Relaxed point defects in Ga7AlP8 (F-43m)

Each is one defect in a periodic cell, named by the atoms that it adds and removes. Nearby atoms may have rearranged, and its site needn't be the most stable one. Unless it was free, the lattice is the bulk crystal's, which may come from another functional.

Ni in place of one Al atom (Al3Ga28NiP32, charge -1, atomic moments summing to 1.5 μB), loosely relaxed in r2SCAN:
64
Lattice="0 10.912 0 -10.912 0 0 0 0 10.912" pbc="T T T"
Ga -8.177 2.731 0.001
P -6.814 1.371 1.374
P -1.359 1.369 1.359
P -9.537 4.094 1.373
P -4.094 4.091 1.372
P -6.815 6.813 1.372
P -1.359 6.824 1.359
P -9.538 9.549 1.359
P -4.083 9.549 1.358
Ga -8.177 0 2.734
Ga -2.724 0.008 2.723
Ga -10.907 2.731 2.734
Ga -2.741 5.484 2.739
Ga -10.9 8.184 2.724
Ga -5.424 8.168 2.74
Ga -5.474 2.768 2.771
Ga -8.141 5.434 2.77
P -9.546 1.362 4.098
P -4.094 1.366 4.093
P -1.373 4.093 4.093
P -9.543 6.813 4.093
P -4.117 6.792 4.117
P -6.815 9.537 4.094
P -1.359 9.549 4.083
P -6.75 4.16 4.204
Ga -8.158 2.752 5.433
Ni -5.408 5.501 5.409
Ga -2.741 8.17 5.425
Ga -5.459 0 5.457
Ga -2.771 2.768 5.473
Ga -10.909 5.448 5.457
Ga -8.14 8.137 5.471
Al 0 10.907 5.452
P -4.204 4.16 6.75
P -6.749 6.705 6.749
P -6.821 1.366 6.821
P -1.376 1.372 6.813
P -9.542 4.087 6.821
P -1.372 6.813 6.812
P -9.535 9.531 6.814
P -4.096 9.539 6.815
Ga -2.77 5.436 8.14
Ga -5.472 8.138 8.14
Ga -2.734 0 8.177
Ga 0 2.73 8.176
Ga -5.434 2.753 8.157
Ga -8.157 5.476 8.156
Ga -10.909 8.172 8.176
Ga -8.177 10.908 8.175
P -9.544 1.363 9.545
P -4.099 1.363 9.544
P -6.822 4.088 9.542
P -1.375 4.092 9.534
P -9.545 6.81 9.545
P -4.095 6.813 9.542
P -6.815 9.534 9.534
P -1.359 9.547 9.538
Ga -10.907 0.001 10.906
Ga -2.734 2.73 10.907
Ga -5.458 5.448 10.909
Al -0.001 5.457 10.91
Ga -8.176 8.174 10.908
Ga -2.724 8.183 10.899
Al -5.451 10.907 10.911

Ni in place of one Al atom (Al3Ga28NiP32, charge +1, atomic moments summing to 1.5 μB), loosely relaxed in r2SCAN:
64
Lattice="0 10.912 0 -10.912 0 0 0 0 10.912" pbc="T T T"
Al -0.003 5.468 0.006
Ga -2.725 8.182 0
Al -5.44 10.906 0.006
P -6.814 1.383 1.372
P -1.361 1.359 1.358
P -9.528 4.094 1.373
P -4.088 4.095 1.358
P -6.812 6.819 1.359
P -1.384 6.811 1.377
P -9.548 9.547 1.358
P -4.095 9.525 1.375
Ga -8.178 0.011 2.719
Ga -10.898 2.729 2.719
Ga -0.008 8.19 2.716
Ga -2.717 10.9 2.716
Ga -5.418 2.753 2.752
Ga -8.157 5.49 2.752
Ga -2.756 5.46 2.761
Ga -5.448 8.155 2.76
P -9.537 1.371 4.09
P -4.082 1.35 4.091
P -1.359 4.089 4.082
P -9.559 6.826 4.092
P -6.819 9.549 4.083
P -1.378 9.529 4.09
P -6.754 4.156 4.155
P -4.197 6.713 4.188
Ga -2.722 2.739 5.443
Ga -8.169 8.186 5.442
Ga -2.753 8.156 5.447
Al -0.002 10.906 5.444
Ga -5.458 0.004 5.451
Ga -8.16 2.748 5.457
Ga -10.904 5.449 5.452
Ni -5.478 5.431 5.488
P -4.147 4.137 6.732
P -6.772 6.762 6.733
P -6.814 1.367 6.816
P -1.364 1.367 6.82
P -9.542 4.093 6.817
P -1.364 6.815 6.807
P -9.54 9.544 6.82
P -4.093 9.545 6.807
Ga -8.176 0.007 8.18
Ga -2.72 0.004 8.183
Ga -10.901 2.731 8.181
Ga -5.442 2.748 8.158
Ga -8.161 5.466 8.158
Ga -2.739 5.472 8.154
Ga -10.903 8.186 8.182
Ga -5.435 8.169 8.155
P -9.541 1.366 9.55
P -4.094 1.366 9.538
P -6.812 4.097 9.529
P -1.373 4.088 9.53
P -9.542 6.814 9.539
P -4.099 6.808 9.54
P -6.82 9.536 9.53
P -1.367 9.54 9.547
Ga -10.903 0.004 10.904
Ga -8.167 2.743 10.904
Ga -2.721 2.727 10.904
Ga -5.458 5.45 10.907
Ga -8.179 8.186 10.905

Ni in place of one Al atom (Al3Ga28NiP32, charge +3, atomic moments summing to 1.4 μB), loosely relaxed in r2SCAN:
64
Lattice="0 10.912 0 -10.912 0 0 0 0 10.912" pbc="T T T"
Al 0 5.465 0.002
Ga -2.713 8.195 0.004
Al -5.442 10.91 0.002
P -6.816 1.383 1.377
P -1.361 1.36 1.363
P -9.526 4.091 1.375
P -4.091 4.088 1.361
P -6.818 6.816 1.362
P -1.382 6.812 1.378
P -9.546 9.547 1.364
P -4.094 9.526 1.377
Ga -8.174 0.015 2.72
Ga -2.716 0 2.716
Ga -10.893 2.733 2.718
Ga -5.425 2.753 2.746
Ga -8.156 5.482 2.745
Ga -2.743 5.464 2.75
Ga -10.909 8.192 2.715
Ga -5.445 8.168 2.749
P -9.533 1.374 4.095
P -4.097 1.35 4.091
P -1.362 4.091 4.087
P -9.557 6.81 4.09
P -6.815 9.545 4.088
P -1.384 9.523 4.086
P -6.74 4.167 4.186
P -4.2 6.708 4.192
Al -10.909 0 5.437
Ga -2.737 2.746 5.416
Ga -8.163 8.172 5.416
Ga -5.45 0.004 5.459
Ga -8.155 2.754 5.468
Ni -5.468 5.445 5.486
Ga -10.905 5.459 5.458
Ga -2.745 8.165 5.452
P -4.169 4.147 6.741
P -6.762 6.743 6.745
P -6.821 1.356 6.817
P -1.381 1.375 6.815
P -9.551 4.085 6.818
P -1.367 6.815 6.809
P -9.535 9.527 6.816
P -4.093 9.541 6.809
Ga -8.176 0 8.177
Ga -2.719 0.005 8.177
Ga -10.907 2.73 8.178
Ga -5.449 2.747 8.163
Ga -8.163 5.463 8.164
Ga -2.743 5.48 8.153
Ga -10.903 8.19 8.178
Ga -5.427 8.166 8.155
P -9.551 1.355 9.541
P -4.094 1.366 9.533
P -6.825 4.082 9.538
P -1.377 4.09 9.527
P -9.541 6.814 9.535
P -6.818 9.53 9.529
P -1.364 9.544 9.542
P -4.094 6.813 9.55
Ga -10.904 0.003 10.903
Ga -8.18 2.727 10.906
Ga -2.713 2.728 10.896
Ga -5.447 5.462 10.907
Ga -8.18 8.194 10.899

Ni in place of one Al atom (Al3Ga28NiP32, charge -2, atomic moments summing to 0.8 μB), loosely relaxed in r2SCAN:
64
Lattice="0 10.912 0 -10.912 0 0 0 0 10.912" pbc="T T T"
Al -5.449 -0.001 0
Al -0.003 5.458 0
Ga -8.179 8.177 0.003
P -6.812 1.37 1.361
P -1.357 1.37 1.355
P -9.526 4.106 1.377
P -4.088 4.087 1.367
P -6.808 6.818 1.374
P -1.362 6.814 1.362
P -9.544 9.549 1.364
P -4.088 9.54 1.358
Ga -8.175 0.003 2.73
Ga -10.9 2.733 2.728
Ga -10.9 8.174 2.726
Ga -2.717 10.904 2.717
Ga -5.48 2.758 2.764
Ga -8.106 5.425 2.794
Ga -2.761 5.492 2.759
Ga -5.403 8.146 2.768
P -9.543 1.364 4.096
P -4.082 1.353 4.08
P -1.368 4.087 4.087
P -9.532 6.814 4.096
P -6.816 9.537 4.09
P -1.359 9.539 4.088
P -6.691 4.153 4.202
P -4.164 6.726 4.164
Al -0.002 -0.001 5.449
Ga -8.134 2.766 5.415
Ga -2.769 8.146 5.404
Ga -2.766 2.758 5.477
Ga -10.909 5.449 5.451
Ni -5.467 5.512 5.462
Ga -8.151 8.159 5.494
Ga -5.454 10.91 5.452
P -4.205 4.156 6.689
P -6.818 1.368 6.817
P -1.363 1.371 6.811
P -9.527 4.099 6.814
P -6.759 6.764 6.761
P -1.375 6.817 6.806
P -4.092 9.538 6.815
P -9.552 9.551 6.821
Ga -5.417 2.768 8.132
Ga -2.797 5.427 8.106
Ga -8.148 5.51 8.147
Ga -8.182 0.01 8.18
Ga -2.731 0.003 8.174
Ga -10.906 2.745 8.167
Ga -5.496 8.161 8.151
Ga -0.006 8.177 8.178
P -9.549 1.379 9.548
P -4.098 1.365 9.54
P -6.816 4.098 9.527
P -1.379 4.106 9.521
P -4.099 6.815 9.533
P -1.365 9.549 9.544
P -9.557 6.818 9.555
P -6.823 9.553 9.55
Ga -10.906 0.003 10.906
Ga -8.169 2.745 10.906
Ga -2.729 2.734 10.898
Ga -5.454 5.449 10.908
Ga -2.727 8.174 10.9

Ni in place of one Al atom (Al3Ga28NiP32, atomic moments summing to 2.2 μB), loosely relaxed in r2SCAN:
64
Lattice="0 10.912 0 -10.912 0 0 0 0 10.912" pbc="T T T"
Al -0.005 5.46 0.004
Ga -2.724 8.183 0.002
Al -5.448 10.903 0.003
P -6.816 1.374 1.365
P -1.361 1.359 1.36
P -9.534 4.091 1.365
P -4.087 4.092 1.36
P -6.814 6.82 1.361
P -1.378 6.814 1.378
P -9.549 9.546 1.36
P -4.094 9.531 1.377
Ga -8.181 0.004 2.721
Ga -10.904 2.727 2.721
Ga -5.446 2.749 2.74
Ga -8.16 5.461 2.74
Ga -0.002 8.183 2.724
Ga -2.724 10.906 2.724
Ga -2.759 5.462 2.759
Ga -5.446 8.151 2.758
P -9.542 1.365 4.091
P -4.091 1.361 4.09
P -6.759 4.149 4.134
P -1.36 4.092 4.086
P -9.547 6.817 4.09
P -6.816 9.548 4.087
P -1.377 9.531 4.093
P -4.184 6.726 4.184
Ga -2.741 2.75 5.445
Ga -8.16 2.751 5.438
Ga -8.159 8.167 5.445
Ga -2.758 8.151 5.446
Al -0.004 10.903 5.447
Ga -5.454 0.001 5.453
Ni -5.481 5.428 5.478
Ga -10.908 5.454 5.452
P -6.811 1.375 6.811
P -1.366 1.374 6.815
P -9.535 4.098 6.812
P -4.136 4.151 6.758
P -6.758 6.773 6.758
P -1.361 6.82 6.814
P -9.533 9.541 6.816
P -4.088 9.549 6.815
Ga -8.172 0.009 8.172
Ga -2.721 0.004 8.18
Ga -10.9 2.735 8.172
Ga -5.438 2.751 8.16
Ga -8.16 5.472 8.16
Ga -2.741 5.461 8.159
Ga -10.904 8.186 8.179
Ga -5.445 8.167 8.159
P -9.542 1.365 9.541
P -4.092 1.365 9.542
P -6.812 4.098 9.535
P -1.366 4.091 9.533
P -9.544 6.817 9.543
P -4.09 6.817 9.547
P -6.817 9.541 9.532
P -1.361 9.546 9.548
Ga -10.905 0.002 10.904
Ga -8.173 2.735 10.899
Ga -2.721 2.727 10.903
Ga -5.453 5.454 10.908
Ga -8.179 8.186 10.904

Ni in place of one Al atom (Al3Ga28NiP32, charge +2, atomic moments summing to 2.1 μB), loosely relaxed in r2SCAN:
64
Lattice="0 10.912 0 -10.912 0 0 0 0 10.912" pbc="T T T"
Al -10.91 5.462 0.006
Ga -2.723 8.184 0
Al -5.446 10.91 0.006
P -6.815 1.385 1.373
P -1.36 1.359 1.36
P -9.525 4.093 1.373
P -4.089 4.089 1.359
P -6.818 6.818 1.36
P -1.384 6.81 1.375
P -9.548 9.547 1.36
P -4.097 9.524 1.374
Ga -8.172 0.015 2.721
Ga -10.894 2.736 2.721
Ga -10.91 8.19 2.717
Ga -2.717 10.909 2.717
Ga -5.426 2.756 2.755
Ga -8.154 5.483 2.755
Ga -2.748 5.47 2.76
Ga -5.437 8.161 2.76
P -9.536 1.372 4.089
P -4.087 1.351 4.087
P -1.362 4.087 4.081
P -9.558 6.821 4.088
P -6.821 9.546 4.081
P -1.382 9.526 4.085
P -6.747 4.163 4.168
P -4.2 6.709 4.184
Al -10.908 0 5.445
Ga -2.718 2.733 5.44
Ga -8.174 8.191 5.439
Ga -2.748 8.16 5.444
Ga -5.446 0.002 5.45
Ga -8.154 2.755 5.459
Ni -5.47 5.44 5.503
Ga -10.906 5.461 5.45
P -4.143 4.122 6.731
P -6.787 6.767 6.733
P -6.819 1.358 6.813
P -1.369 1.363 6.821
P -9.55 4.089 6.814
P -1.372 6.812 6.805
P -9.545 9.538 6.821
P -4.095 9.537 6.805
Ga -8.176 0.008 8.181
Ga -2.72 -0.001 8.181
Ga -10.9 2.73 8.182
Ga -5.434 2.747 8.159
Ga -8.163 5.476 8.16
Ga -2.741 5.462 8.153
Ga -10.909 8.187 8.18
Ga -5.445 8.169 8.153
P -9.546 1.36 9.548
P -4.094 1.361 9.536
P -6.818 4.092 9.528
P -1.373 4.086 9.531
P -9.547 6.815 9.537
P -4.099 6.809 9.532
P -6.822 9.535 9.531
P -1.368 9.539 9.545
Ga -10.905 0.002 10.907
Ga -8.169 2.74 10.904
Ga -2.716 2.728 10.904
Ga -5.443 5.464 10.91
Ga -8.178 8.191 10.905

Ni in place of one Al atom (Al7Ga56NiP64, charge -3), relaxed in r2SCAN:
128
Lattice="-10.912 0 10.912 0 10.912 10.912 -10.912 10.912 0" pbc="T T T"
P -1.366 1.369 1.365
P -4.094 4.093 1.354
P -6.822 6.821 1.356
P -9.549 9.552 1.365
Ga -5.45 2.723 2.725
Ga -2.724 5.448 2.724
P -4.092 1.354 4.092
P -6.82 4.091 4.093
P -1.355 4.092 4.093
P -9.556 6.82 4.091
P -4.091 6.82 4.092
P -12.277 9.545 4.096
P -6.82 9.556 4.092
P -9.541 12.282 4.098
Al -10.912 10.915 5.437
Ga -2.725 2.723 5.45
Al -5.458 5.458 5.457
Ga -8.188 8.187 5.45
Ga -2.724 8.187 5.462
P -6.82 1.354 6.821
P -9.557 4.092 6.818
P -4.094 4.092 6.819
P -12.307 6.814 6.813
P -6.822 6.821 6.822
P -1.357 6.82 6.822
P -15.01 9.515 6.814
P -9.552 9.55 6.816
P -4.093 9.557 6.819
P -12.276 12.272 6.82
P -6.817 12.303 6.816
P -9.522 15.007 6.818
Ga -8.188 5.447 8.189
Ga -10.927 8.162 8.165
Ga -5.45 8.187 8.189
Ga -13.658 10.891 8.166
Ga -8.166 10.922 8.167
Ga -16.373 13.634 8.188
Ga -10.897 13.653 8.169
Ga -13.637 16.371 8.188
P -9.549 1.369 9.548
P -12.281 4.1 9.543
P -15.012 6.814 9.517
P -17.729 9.546 9.547
P -12.28 9.54 9.544
P -1.366 9.552 9.548
P -15.004 12.271 9.55
P -9.545 12.275 9.545
P -4.099 12.283 9.54
P -6.819 15.007 9.521
P -9.546 17.732 9.546
P -6.818 4.092 9.558
P -9.55 6.817 9.551
P -4.091 6.819 9.557
P -6.817 9.549 9.553
P -12.273 15.004 9.552
Ga -10.914 0.005 10.912
Al -10.913 5.436 10.912
Ga -13.66 8.162 10.896
Ga -8.163 8.161 10.929
Al -16.389 10.915 10.913
Ga -10.911 10.905 10.913
Al -5.437 10.915 10.911
Ga -19.105 13.636 10.927
Ga -13.656 13.653 10.927
Ga -8.168 13.653 10.898
Ga -16.366 16.367 10.942
Al -10.913 16.387 10.913
Ga -13.635 19.106 10.924
P -9.544 4.1 12.28
P -12.274 6.818 12.275
P -6.812 6.812 12.309
P -9.543 9.539 12.281
P -4.097 9.545 12.277
P -15.007 9.55 12.271
P -17.728 12.281 12.283
P -12.278 12.275 12.279
P -6.82 12.272 12.276
P -15.006 15.007 12.304
P -9.552 15.005 12.272
P -12.28 17.732 12.28
Ga -16.373 8.187 13.636
Ga -19.102 10.925 13.635
Ga -21.809 13.635 13.632
Ga -8.187 16.371 13.637
Ga -10.923 19.105 13.634
Ga -13.632 21.81 13.631
Ga -10.896 8.161 13.661
Ga -13.657 10.922 13.658
Ga -8.165 10.89 13.66
Ga -16.435 13.702 13.702
Ga -10.925 13.653 13.656
Ga -19.03 16.296 13.707
Ga -13.696 16.434 13.697
Ga -16.296 19.032 13.704
P -9.517 6.813 15.012
P -12.272 9.549 15.007
P -6.814 9.514 15.011
P -15.008 12.303 15.008
P -9.549 12.271 15.005
P -12.302 15.007 15.006
P -17.614 15.117 15.12
P -15.11 17.618 15.111
Ga -19.033 13.703 16.301
Ga -13.701 19.033 16.297
Ga -16.368 10.941 16.368
Al -10.914 10.915 16.388
Ga -8.188 13.634 16.375
Ga -13.703 13.703 16.435
Ga -21.795 16.368 16.37
Ni -16.368 16.375 16.367
Ga -10.941 16.368 16.367
Ga -19.035 19.033 16.441
Ga -16.368 21.793 16.369
P -15.122 15.12 17.612
P -17.627 17.62 17.628
P -9.548 9.546 17.728
P -12.283 12.283 17.727
Ga -16.3 13.705 19.031
Ga -13.707 16.297 19.029
Ga -19.04 16.435 19.04
Ga -16.439 19.034 19.035
Ga -13.636 10.926 19.102
Ga -10.927 13.636 19.104
Ga -21.814 19.107 19.103
Ga -19.106 21.811 19.105
Ga -13.633 13.636 21.808
Ga -16.37 16.368 21.794
Ga -19.103 19.106 21.814
